Relaxed surfaces of RbInO (C2/m)

Miller indices refer to the conventional cell with roughly a = 13.8 Å, b = 3.6 Å, c = 6.5 Å, beta = 106.3°. A slab's termination, or an adsorbate's site, needn't be the most stable one. Unless it was free, the lattice is the bulk crystal's, which may come from another functional.

A (100) slab (6 In, 6 O and 6 Rb atoms), relaxed in r2SCAN+rVV10 with the first 6 atoms held:
18
Lattice="3.5533 0 0 0 6.4089 0 0 0 32.3154" pbc="T T F"
Rb 1.777 6.175 14.444
In 0 2.943 14.844
O 1.777 2.224 16.143
O 0 4.741 16.172
In 1.777 4.021 17.472
Rb 0 0.79 17.872
Rb 0 1.651 7.937
In 1.777 4.798 8.329
O 1.777 0.216 9.61
O 0 4.137 9.648
In 0 5.936 10.907
Rb 1.777 2.698 11.382
Rb 0 4.266 20.933
In 1.777 1.028 21.409
O 0 0.339 22.706
O 1.777 2.827 22.668
In 0 2.167 23.986
Rb 1.777 5.313 24.379
